Relaxed structures from a DFT study of the (30-31) twin boundary in WC-type MoP

They can include metastable forms and reference structures, such as a clean host or a free molecule. Learned potentials proposed many of the starting structures, and made any amorphous part.

One form of the boundary (MoP), relaxed in r2SCAN:
{"group": "Cmc2_1", "cell": {"a": 3.235, "b": 19.893, "c": 25.7}, "sites": [["Mo", "4a", 0, 0.025, 0.2167], ["Mo", "4a", 0, 0.0558, 0.5133], ["Mo", "4a", 0, 0.0972, 0.9783], ["Mo", "4a", 0, 0.1185, 0.3089], ["Mo", "4a", 0, 0.1732, 0.1847], ["Mo", "4a", 0, 0.2086, 0.5476], ["Mo", "4a", 0, 0.2519, 0.9424], ["Mo", "4a", 0, 0.2879, 0.3402], ["Mo", "4a", 0, 0.3309, 0.1516], ["Mo", "4a", 0, 0.3622, 0.5811], ["Mo", "4a", 0, 0.4039, 0.9087], ["Mo", "4a", 0, 0.4115, 0.2606], ["Mo", "4a", 0, 0.4429, 0.3727], ["Mo", "4a", 0, 0.4839, 0.1182], ["P", "4a", 0, 0.0064, 0.425], ["P", "4a", 0, 0.0091, 0.8087], ["P", "4a", 0, 0.0728, 0.1312], ["P", "4a", 0, 0.0846, 0.6798], ["P", "4a", 0, 0.1473, 0.8914], ["P", "4a", 0, 0.1582, 0.4603], ["P", "4a", 0, 0.1831, 0.7738], ["P", "4a", 0, 0.2276, 0.0985], ["P", "4a", 0, 0.2371, 0.7026], ["P", "4a", 0, 0.3072, 0.8525], ["P", "4a", 0, 0.3116, 0.4941], ["P", "4a", 0, 0.3818, 0.0662], ["P", "4a", 0, 0.3877, 0.7388], ["P", "4a", 0, 0.467, 0.5306]]}

One form of the boundary (MoP), relaxed in r2SCAN:
{"group": "Cmc2_1", "cell": {"a": 3.235, "b": 19.893, "c": 23.878}, "sites": [["Mo", "4a", 0, 0.007, 0.1956], ["Mo", "4a", 0, 0.0715, 0.4718], ["Mo", "4a", 0, 0.085, 0.9423], ["Mo", "4a", 0, 0.1469, 0.7352], ["Mo", "4a", 0, 0.1619, 0.1585], ["Mo", "4a", 0, 0.2259, 0.507], ["Mo", "4a", 0, 0.2316, 0.8936], ["Mo", "4a", 0, 0.2988, 0.771], ["Mo", "4a", 0, 0.3144, 0.1209], ["Mo", "4a", 0, 0.3785, 0.547], ["Mo", "4a", 0, 0.396, 0.3436], ["Mo", "4a", 0, 0.455, 0.804], ["Mo", "4a", 0, 0.4667, 0.0844], ["P", "4a", 0, 0.009, 0.867], ["P", "4a", 0, 0.0571, 0.1024], ["P", "4a", 0, 0.0974, 0.6413], ["P", "4a", 0, 0.134, 0.3246], ["P", "4a", 0, 0.1741, 0.4091], ["P", "4a", 0, 0.2121, 0.0641], ["P", "4a", 0, 0.2476, 0.6785], ["P", "4a", 0, 0.2863, 0.3031], ["P", "4a", 0, 0.3269, 0.4516], ["P", "4a", 0, 0.3648, 0.0259], ["P", "4a", 0, 0.4021, 0.7124], ["P", "4a", 0, 0.4414, 0.2509], ["P", "4a", 0, 0.485, 0.4917]]}

One form of the boundary (MoP), relaxed in r2SCAN:
{"group": "Cmc2_1", "cell": {"a": 3.235, "b": 19.893, "c": 25.456}, "sites": [["Mo", "4a", 0, 0.0152, 0.1875], ["Mo", "4a", 0, 0.0636, 0.4784], ["Mo", "4a", 0, 0.0898, 0.9406], ["Mo", "4a", 0, 0.1389, 0.2659], ["Mo", "4a", 0, 0.1424, 0.7154], ["Mo", "4a", 0, 0.1678, 0.1494], ["Mo", "4a", 0, 0.2171, 0.5106], ["Mo", "4a", 0, 0.2429, 0.9049], ["Mo", "4a", 0, 0.294, 0.3002], ["Mo", "4a", 0, 0.3217, 0.1187], ["Mo", "4a", 0, 0.3701, 0.5466], ["Mo", "4a", 0, 0.3962, 0.869], ["Mo", "4a", 0, 0.4545, 0.3371], ["Mo", "4a", 0, 0.4757, 0.0821], ["P", "4a", 0, 0.016, 0.392], ["P", "4a", 0, 0.0271, 0.2913], ["P", "4a", 0, 0.065, 0.0978], ["P", "4a", 0, 0.092, 0.632], ["P", "4a", 0, 0.1411, 0.8505], ["P", "4a", 0, 0.1661, 0.4227], ["P", "4a", 0, 0.222, 0.0651], ["P", "4a", 0, 0.2646, 0.2067], ["P", "4a", 0, 0.2952, 0.8164], ["P", "4a", 0, 0.32, 0.4578], ["P", "4a", 0, 0.3716, 0.0301], ["P", "4a", 0, 0.3917, 0.6983], ["P", "4a", 0, 0.4459, 0.2403], ["P", "4a", 0, 0.473, 0.4942]]}

One form of the boundary (MoP), relaxed in r2SCAN:
{"group": "Cmc2_1", "cell": {"a": 3.235, "b": 19.893, "c": 23.609}, "sites": [["Mo", "4a", 0, 0.009, 0.1992], ["Mo", "4a", 0, 0.0727, 0.9487], ["Mo", "4a", 0, 0.0827, 0.4265], ["Mo", "4a", 0, 0.1461, 0.7394], ["Mo", "4a", 0, 0.1632, 0.1613], ["Mo", "4a", 0, 0.2159, 0.8956], ["Mo", "4a", 0, 0.2221, 0.5003], ["Mo", "4a", 0, 0.2971, 0.7772], ["Mo", "4a", 0, 0.3156, 0.1218], ["Mo", "4a", 0, 0.3757, 0.5502], ["Mo", "4a", 0, 0.3963, 0.3471], ["Mo", "4a", 0, 0.4513, 0.8102], ["Mo", "4a", 0, 0.4643, 0.0885], ["P", "4a", 0, 0.016, 0.8626], ["P", "4a", 0, 0.0592, 0.1041], ["P", "4a", 0, 0.0982, 0.647], ["P", "4a", 0, 0.1057, 0.5346], ["P", "4a", 0, 0.1383, 0.3343], ["P", "4a", 0, 0.2155, 0.0643], ["P", "4a", 0, 0.2462, 0.6809], ["P", "4a", 0, 0.2871, 0.3065], ["P", "4a", 0, 0.3254, 0.9305], ["P", "4a", 0, 0.3378, 0.4539], ["P", "4a", 0, 0.3997, 0.7171], ["P", "4a", 0, 0.4439, 0.254], ["P", "4a", 0, 0.4896, 0.9865]]}

The cleaved cell (28 Mo and 28 P atoms, net moment 2 μB), relaxed in r2SCAN:
56
Lattice="3.2352 0 0 -1.6176 9.9467 0 0 0 38.6997" pbc="T T F"
P 0.81 1.162 6.881
Mo 2.427 2.973 6.943
P 0.81 4.66 7.679
Mo 0.81 6.958 8.522
Mo 2.427 0.701 8.734
P -0.808 8.71 9.051
Mo 2.427 3.871 9.556
P 0.81 2.046 10.034
Mo -0.808 6.901 10.679
P 0.81 5.094 10.961
Mo 0.81 -0.001 11.398
P 0.81 8.216 11.956
Mo 0.81 3.046 12.308
P 2.427 1.247 12.754
Mo 0.81 6.101 13.245
P 2.427 4.318 13.676
Mo 0.81 9.149 14.176
P -0.808 7.336 14.621
Mo 2.427 2.254 14.993
P 0.81 0.478 15.461
Mo -0.808 5.309 15.947
P 0.81 3.547 16.279
Mo -0.808 8.362 16.808
P 0.81 6.673 17.529
Mo 0.81 1.557 17.661
P 0.81 9.721 18.119
Mo 0.81 4.499 18.477
P 2.427 2.77 19.055
Mo -0.808 6.76 19.61
P 0.81 8.638 19.945
P 0.81 5.182 20.842
Mo 0.81 2.643 20.856
Mo -0.808 9.216 21.652
P 2.427 1.162 21.97
Mo -0.808 6.133 22.492
P 0.81 7.928 22.967
Mo 2.427 3.083 23.415
P 0.81 4.867 23.833
Mo 2.427 0.058 24.284
P 0.81 1.845 24.74
Mo 0.81 6.932 25.202
P -0.808 8.742 25.616
Mo 0.81 3.887 26.097
P -0.808 5.661 26.538
Mo 0.81 0.838 26.985
P 2.427 2.629 27.445
Mo -0.808 7.734 27.861
P 0.81 9.522 28.322
Mo 2.427 4.658 28.77
P 0.81 6.459 29.164
Mo 2.427 1.597 29.655
P 0.81 3.385 30.254
Mo 0.81 8.524 30.502
P 0.81 0.355 31.071
Mo 0.81 5.522 31.271
P -0.808 7.118 31.818

The cleaved cell (28 Mo and 28 P atoms), relaxed in r2SCAN:
56
Lattice="3.2352 0 0 -1.6176 9.9467 0 0 0 38.6997" pbc="T T F"
Mo 0.81 5.206 6.881
P -0.808 7.02 6.982
P 0.81 1.488 7.859
Mo 2.427 3.42 7.944
Mo 0.81 7.393 8.841
P 0.81 5.027 9.193
Mo 2.427 0.81 9.616
P -0.808 8.847 9.95
Mo 2.427 3.826 10.632
P 0.81 2.006 10.998
Mo -0.808 6.878 11.384
P 0.81 5.122 11.956
Mo -0.808 9.899 12.297
P 0.81 8.093 12.746
Mo 0.81 3.022 13.253
P 2.427 1.205 13.638
Mo 0.81 6.078 14.176
P 2.427 4.306 14.602
Mo 0.81 9.113 15.004
P -0.808 7.327 15.512
Mo 2.427 2.219 15.886
P 0.81 0.429 16.326
Mo -0.808 5.289 16.841
P 0.81 3.514 17.175
Mo -0.808 8.33 17.702
P 0.81 6.65 18.426
Mo 0.81 1.517 18.544
P 0.81 9.684 19.01
Mo 0.81 4.469 19.374
P 2.427 2.732 19.937
Mo -0.808 6.727 20.508
P 0.81 8.609 20.842
Mo 0.81 2.608 21.741
P 0.81 5.145 21.742
Mo -0.808 9.191 22.547
P 2.427 1.137 22.863
Mo -0.808 6.108 23.382
P 0.81 7.904 23.862
Mo 2.427 3.064 24.303
P 0.81 4.844 24.734
Mo 2.427 0.035 25.179
P 0.81 1.831 25.626
Mo 0.81 6.906 26.091
P -0.808 8.708 26.516
Mo 0.81 3.877 27.006
P -0.808 5.659 27.443
Mo 0.81 0.82 27.862
P 2.427 2.604 28.331
Mo -0.808 7.694 28.759
P 0.81 9.494 29.162
Mo 2.427 4.629 29.657
P 0.81 6.421 30.243
Mo 2.427 1.61 30.509
P 0.81 3.385 31.076
Mo 0.81 8.553 31.266
P 0.81 0.201 31.818
